Relaxed structures: ZnSe/AlAs0.125P0.875 on GaAs0.34P0.66(110)

Each layer is strained to the substrate's lattice, and an alloy is one quasirandom cell.

Bulk AlAs0.125P0.875, strained in its (110) plane (16 Al, 2 As and 14 P atoms), relaxed in r2SCAN+rVV10:
32
Lattice="7.7909 0 0 0 11.018 0 0 0 7.7427" pbc="T T T"
Al 7.785 10.97 0.927
P 1.954 4.148 0.959
P 5.837 4.146 0.96
Al 3.898 5.517 0.962
Al 7.788 5.509 0.968
P 1.956 9.631 0.961
P 5.835 9.631 0.962
Al 3.902 11.005 0.965
P 3.904 1.366 2.897
As 7.783 1.368 2.898
Al 1.989 2.752 2.862
Al 5.802 2.788 2.901
P 3.902 6.901 2.895
P 7.784 6.9 2.895
Al 1.948 8.261 2.904
Al 5.843 8.27 2.897
As 1.954 4.146 4.847
P 5.836 4.144 4.848
Al 7.75 5.544 4.839
Al 3.936 5.553 4.845
P 1.956 9.631 4.846
P 5.835 9.631 4.846
Al 3.895 11.014 4.842
Al 0 10.978 4.88
P 3.903 1.368 6.781
P 7.783 1.369 6.782
Al 1.95 2.716 6.816
Al 5.841 2.752 6.777
P 3.902 6.9 6.783
P 7.784 6.9 6.783
Al 1.954 8.252 6.775
Al 5.837 8.261 6.781

A superlattice of the two layers (32 Al, 4 As, 28 P, 32 Se and 32 Zn atoms), relaxed in r2SCAN:
128
Lattice="7.7909 0 0 0 11.018 0 0 0 31.7787" pbc="T T T"
Zn 3.9 0.073 0.891
Zn 7.787 0.077 0.91
Zn 0 5.59 0.871
Zn 3.896 5.58 0.884
Se 1.946 4.084 1.017
Se 5.846 4.085 0.995
Se 1.947 9.597 1.001
Se 5.844 9.598 1.019
Se 0.001 1.293 3.038
Se 3.895 1.29 3.026
Zn 1.948 2.72 3.05
Zn 5.843 2.719 3.035
Se 0.002 6.793 3.02
Se 3.894 6.793 3.025
Zn 1.948 8.224 3.034
Zn 5.843 8.217 3.043
Se 1.948 4.054 5.083
Se 5.843 4.051 5.074
Zn 0 5.482 5.071
Zn 3.896 5.482 5.074
Se 1.948 9.558 5.073
Se 5.843 9.558 5.075
Zn 0 10.989 5.076
Zn 3.896 10.99 5.071
Se 0 1.294 7.122
Se 3.896 1.293 7.121
Zn 1.948 2.725 7.123
Zn 5.843 2.725 7.12
Se 0 6.803 7.121
Se 3.896 6.804 7.122
Zn 1.948 8.234 7.12
Zn 5.843 8.234 7.121
Se 1.948 4.05 9.168
Se 5.843 4.048 9.17
Zn 0 5.48 9.17
Zn 3.896 5.48 9.169
Se 1.948 9.557 9.169
Se 5.843 9.557 9.168
Zn 0 10.988 9.167
Zn 3.896 10.988 9.17
Se 0 1.295 11.21
Se 3.896 1.294 11.218
Zn 1.948 2.725 11.213
Zn 5.843 2.726 11.219
Se 0 6.805 11.218
Se 3.896 6.805 11.215
Zn 1.948 8.236 11.22
Zn 5.843 8.237 11.217
Zn 3.897 5.461 13.246
Zn 0 10.98 13.245
Se 1.946 4.04 13.257
Se 5.845 4.036 13.271
Zn -0.001 5.469 13.254
Se 1.947 9.55 13.27
Se 5.844 9.55 13.264
Zn 3.896 10.979 13.258
Se 0.001 1.334 15.275
Se 3.895 1.334 15.296
Se 0.002 6.831 15.295
Se 3.894 6.832 15.278
Zn 1.949 2.839 15.398
Zn 5.843 2.836 15.422
Zn 1.952 8.328 15.405
Zn 5.84 8.319 15.393
P 1.956 4.195 17.268
P 5.835 4.196 17.293
Al 0 5.502 17.339
Al 3.896 5.518 17.325
P 1.957 9.672 17.284
P 5.834 9.669 17.265
Al 3.9 11 17.32
Al 7.787 10.963 17.27
P 3.905 1.416 19.198
As 7.782 1.42 19.188
Al 1.99 2.797 19.155
Al 5.802 2.835 19.211
P 3.902 6.958 19.2
P 7.784 6.957 19.202
Al 1.948 8.312 19.213
Al 5.843 8.324 19.198
Al 3.895 0.039 21.14
As 1.953 4.188 21.145
Al 3.935 5.594 21.143
Al 7.75 5.586 21.138
P 5.836 9.679 21.149
Al 0 0.006 21.173
P 5.837 4.189 21.156
P 1.955 9.678 21.153
P 3.903 1.413 23.074
P 7.783 1.414 23.074
Al 1.949 2.76 23.112
Al 5.841 2.795 23.079
P 3.901 6.945 23.077
P 7.785 6.944 23.076
Al 1.953 8.296 23.075
Al 5.838 8.305 23.079
Al 3.901 0.032 24.997
P 1.954 4.191 24.998
P 5.837 4.191 24.998
Al 3.897 5.56 24.995
Al 7.789 5.551 24.999
P 1.955 9.677 24.999
P 5.835 9.678 24.999
Al 7.786 11.015 24.963
P 3.903 1.414 26.922
As 7.783 1.415 26.932
Al 1.989 2.799 26.902
Al 5.802 2.832 26.935
P 3.901 6.947 26.922
P 7.785 6.947 26.918
Al 1.948 8.305 26.935
Al 5.843 8.313 26.93
Al 0 0.008 28.916
Al 3.895 0.046 28.864
As 1.954 4.204 28.887
P 5.836 4.201 28.875
Al 3.936 5.608 28.876
Al 7.749 5.595 28.861
P 1.957 9.686 28.872
P 5.834 9.687 28.874
Al 5.843 2.745 30.741
Al 1.952 8.255 30.746
P 3.905 1.411 30.786
P 7.781 1.411 30.807
Al 1.948 2.707 30.792
P 3.903 6.951 30.804
P 7.783 6.954 30.784
Al 5.839 8.271 30.761
